Relaxed crystal structures

Co3Si5 (P-6m2), relaxed in r2SCAN:
{"group": "P-6m2", "cell": {"a": 3.595, "c": 9.127}, "sites": [["Co", "1a", 0, 0, 0], ["Co", "2h", "1/3", "2/3", 0.3695], ["Si", "1f", "2/3", "1/3", 0.5], ["Si", "2g", 0, 0, 0.2697], ["Si", "2h", "1/3", "2/3", 0.1259]]}

Fe3Si5 (P-4n2), relaxed in r2SCAN:
{"group": "P-4n2", "cell": {"a": 5.425, "c": 12.667}, "sites": [["Fe", "2a", 0, 0, 0], ["Fe", "4e", 0, 0, 0.3232], ["Fe", "2c", 0, 0.5, 0.25], ["Fe", "4h", 0, 0.5, 0.5864], ["Si", "4f", 0.3332, 0.1668, 0.25], ["Si", "8i", 0.2163, 0.3499, 0.0586], ["Si", "8i", 0.1855, 0.1586, 0.8445]]}

Co3Si5 (C2/m), relaxed in r2SCAN:
{"group": "C2/m", "cell": {"a": 6.548, "b": 18.873, "c": 6.544, "beta": 109.83}, "sites": [["Co", "4g", 0, 0.0994, 0], ["Co", "4i", 0.2459, 0, 0.2467], ["Co", "8j", 0.2424, 0.1955, 0.2495], ["Co", "8j", 0.2422, 0.1016, 0.7598], ["Si", "4i", 0.1343, 0, 0.8673], ["Si", "4i", 0.3728, 0, 0.6288], ["Si", "8j", 0.3924, 0.1001, 0.1338], ["Si", "8j", 0.1319, 0.099, 0.3939], ["Si", "8j", 0.1316, 0.2055, 0.8689], ["Si", "8j", 0.3755, 0.2004, 0.6268]]}

Co3Si5 (Cmcm), relaxed in r2SCAN:
{"group": "Cmcm", "cell": {"a": 3.782, "b": 18.964, "c": 5.326}, "sites": [["Co", "4c", 0, 0.003, 0.25], ["Co", "4c", 0, 0.5973, 0.25], ["Co", "4c", 0, 0.7983, 0.25], ["Si", "4b", 0, 0.5, 0], ["Si", "8f", 0, 0.1042, 0.9885], ["Si", "8f", 0, 0.3002, -0.0016]]}

Co3Si5 (P-3m1), relaxed in r2SCAN:
{"group": "P-3m1", "cell": {"a": 3.782, "c": 23.105}, "sites": [["Co", "1a", 0, 0, 0], ["Co", "2d", "2/3", "1/3", 0.1332], ["Co", "2d", "1/3", "2/3", 0.2694], ["Co", "2d", "2/3", "1/3", 0.3318], ["Co", "2d", "1/3", "2/3", 0.4688], ["Si", "2d", "2/3", "1/3", 0.0329], ["Si", "2c", 0, 0, 0.0989], ["Si", "2d", "1/3", "2/3", 0.1653], ["Si", "2d", "2/3", "1/3", 0.2284], ["Si", "2c", 0, 0, 0.2972], ["Si", "2d", "1/3", "2/3", 0.3705], ["Si", "2d", "2/3", "1/3", 0.4288], ["Si", "1b", 0, 0, 0.5]]}

Co3Si5 (C2/m), relaxed in r2SCAN:
{"group": "C2/m", "cell": {"a": 11.088, "b": 3.838, "c": 4.61, "beta": 105.37}, "sites": [["Co", "2a", 0, 0, 0], ["Co", "4i", 0.2007, 0, 0.817], ["Si", "2c", 0, 0, 0.5], ["Si", "4i", 0.2022, 0, 0.3248], ["Si", "4i", 0.5865, 0, 0.8626]]}

FeCo2Si5 (R-3m), no spin, relaxed in r2SCAN:
{"group": "R-3m", "cell": {"a": 3.774, "c": 23.357}, "sites": [["Fe", "3b", 0, 0, 0.5], ["Co", "6c", 0, 0, 0.3034], ["Si", "3a", 0, 0, 0], ["Si", "6c", 0, 0, 0.2011], ["Si", "6c", 0, 0, 0.4045]]}

FeCo2Si5 (C2/m), no spin, relaxed in r2SCAN:
{"group": "C2/m", "cell": {"a": 11.221, "b": 3.806, "c": 4.623, "beta": 105.06}, "sites": [["Fe", "2a", 0, 0, 0], ["Co", "4i", 0.2004, 0, 0.8141], ["Si", "2c", 0, 0, 0.5], ["Si", "4i", 0.2004, 0, 0.3231], ["Si", "4i", 0.5931, 0, 0.8933]]}

Co3Si5 (C2/m), relaxed in r2SCAN:
{"group": "C2/m", "cell": {"a": 6.541, "b": 18.874, "c": 11.022, "beta": 101.44}, "sites": [["Co", "2a", 0, 0, 0], ["Co", "4i", 0.728, 0, 0.1403], ["Co", "8j", 0.71, 0.2017, 0.1444], ["Co", "8j", 0.71, 0.4033, 0.1399], ["Co", "4i", 0.1472, 0, 0.4374], ["Co", "8j", 0.1455, 0.1994, 0.4337], ["Co", "8j", 0.1416, 0.4001, 0.4309], ["Si", "4i", 0.3752, 0, 0.074], ["Si", "8j", 0.3547, 0.2, 0.07], ["Si", "8j", 0.3508, 0.3949, 0.0734], ["Si", "4i", 0.0774, 0, 0.2258], ["Si", "8j", 0.0694, 0.1989, 0.2141], ["Si", "8j", 0.0709, 0.3998, 0.2126], ["Si", "4i", 0.7824, 0, 0.3466], ["Si", "8j", 0.7822, 0.2004, 0.3486], ["Si", "8j", 0.7828, 0.3998, 0.348], ["Si", "2d", 0.5, 0, 0.5], ["Si", "4h", 0.5, 0.2001, 0.5], ["Si", "4h", 0.5, 0.4, 0.5]]}

Co3Si5 (Cmcm), relaxed in r2SCAN:
{"group": "Cmcm", "cell": {"a": 3.782, "b": 18.955, "c": 10.649}, "sites": [["Co", "4a", 0, 0, 0], ["Co", "8f", 0, 0.203, 0.0038], ["Co", "4c", 0, 0.4007, 0.25], ["Co", "4c", 0, 0.6026, 0.25], ["Co", "4c", 0, 0.1978, 0.25], ["Si", "8f", 0, 0.0959, 0.1195], ["Si", "8f", 0, 0.3046, 0.1293], ["Si", "8f", 0, 0.5003, 0.1259], ["Si", "8f", 0, 0.6996, 0.1243], ["Si", "8f", 0, 0.9001, 0.1237]]}
